Relaxed crystal structures

Ba4Mg3Ge20 (Pm-3n), relaxed in r2SCAN:
{"group": "Pm-3n", "cell": {"a": 10.968}, "sites": [["Ba", "2a", 0, 0, 0], ["Ba", "6d", 0.25, 0.5, 0], ["Mg", "6c", 0.25, 0, 0.5], ["Ge", "16i", 0.1836, 0.1836, 0.1836], ["Ge", "24k", 0, 0.303, 0.1137]]}

Ba4Mg3Sn20 (R3m), relaxed in r2SCAN:
{"group": "R3m", "cell": {"a": 17.115, "c": 10.73}, "sites": [["Ba", "3a", 0, 0, 0.37], ["Ba", "9b", 0.1245, 0.8755, 0.8942], ["Mg", "9b", 0.9138, 0.0862, 0.0842], ["Sn", "3a", 0, 0, -0.0143], ["Sn", "3a", 0, 0, 0.7241], ["Sn", "9b", 0.9082, 0.0918, 0.6458], ["Sn", "9b", 0.8566, 0.1434, 0.8791], ["Sn", "18c", 0.2027, 0.9685, 0.2291], ["Sn", "18c", 0.0034, 0.7506, 0.4924]]}

BaMg3Rh2 (P4/nmm), relaxed in r2SCAN:
{"group": "P4/nmm", "origin": 1, "cell": {"a": 4.409, "c": 15.932}, "sites": [["Ba", "2c", 0, 0.5, 0.3895], ["Mg", "2a", 0, 0, 0], ["Mg", "4f", 0, 0, 0.1867], ["Rh", "2c", 0, 0.5, 0.0993], ["Rh", "2c", 0, 0.5, 0.9021]]}

Ba3Mg4Cu11 (P-3m1), relaxed in r2SCAN:
{"group": "P-3m1", "cell": {"a": 4.889, "c": 20.441}, "sites": [["Ba", "1b", 0, 0, 0.5], ["Ba", "2d", "1/3", "2/3", 0.3054], ["Mg", "2c", 0, 0, 0.0727], ["Mg", "2d", "1/3", "2/3", 0.1243], ["Cu", "3e", 0.5, 0, 0], ["Cu", "2d", "1/3", "2/3", 0.9019], ["Cu", "6i", 0.8352, 0.1648, 0.195]]}

Ba2Mg4Cu11 (P-3m1), relaxed in r2SCAN:
{"group": "P-3m1", "cell": {"a": 4.901, "c": 16.841}, "sites": [["Ba", "2d", "1/3", "2/3", 0.3682], ["Mg", "2c", 0, 0, 0.0881], ["Mg", "2d", "1/3", "2/3", 0.1502], ["Cu", "3e", 0.5, 0, 0], ["Cu", "2d", "1/3", "2/3", 0.8812], ["Cu", "6i", 0.8351, 0.1649, 0.2362]]}

Ba2Mg4Cu11 (P-3m1), relaxed in PBEsol:
{"group": "P-3m1", "cell": {"a": 4.883, "c": 16.367}, "sites": [["Ba", "2d", "1/3", "2/3", 0.3729], ["Mg", "2c", 0, 0, 0.0904], ["Mg", "2d", "1/3", "2/3", 0.1541], ["Cu", "3e", 0.5, 0, 0], ["Cu", "2d", "1/3", "2/3", 0.8782], ["Cu", "6i", 0.835, 0.165, 0.2424]]}

Ba2Y6Mg7 (I4/mmm), relaxed in r2SCAN:
{"group": "I4/mmm", "cell": {"a": 3.891, "c": 62.165}, "sites": [["Ba", "4e", 0, 0, 0.2813], ["Mg", "2a", 0, 0, 0], ["Mg", "4e", 0, 0, 0.0598], ["Mg", "4e", 0, 0, 0.12], ["Mg", "4e", 0, 0, 0.1784], ["Y", "4e", 0, 0, 0.4701], ["Y", "4e", 0, 0, 0.4103], ["Y", "4e", 0, 0, 0.3505]]}

Ba2Y5Mg6 (I4/mmm), relaxed in PBEsol:
{"group": "I4/mmm", "cell": {"a": 3.848, "c": 53.065}, "sites": [["Ba", "4e", 0, 0, 0.2161], ["Y", "2a", 0, 0, 0], ["Y", "4e", 0, 0, 0.0685], ["Y", "4e", 0, 0, 0.1366], ["Mg", "4e", 0, 0, 0.4658], ["Mg", "4e", 0, 0, 0.397], ["Mg", "4e", 0, 0, 0.3296]]}

Ba2Y5Mg6 (I4/mmm), relaxed in r2SCAN:
{"group": "I4/mmm", "cell": {"a": 3.892, "c": 54.529}, "sites": [["Ba", "4e", 0, 0, 0.1488], ["Y", "2a", 0, 0, 0], ["Y", "4e", 0, 0, 0.0679], ["Y", "4e", 0, 0, 0.2297], ["Mg", "4e", 0, 0, 0.4657], ["Mg", "4e", 0, 0, 0.3986], ["Mg", "4e", 0, 0, 0.3035]]}

Ba2Y5Mg6 (P4/mmm), relaxed in r2SCAN:
{"group": "P4/mmm", "cell": {"a": 3.859, "c": 27.768}, "sites": [["Ba", "2g", 0, 0, 0.4286], ["Y", "1a", 0, 0, 0], ["Y", "2g", 0, 0, 0.1353], ["Y", "2g", 0, 0, 0.2699], ["Mg", "2h", 0.5, 0.5, 0.0675], ["Mg", "2h", 0.5, 0.5, 0.2035], ["Mg", "2h", 0.5, 0.5, 0.3365]]}
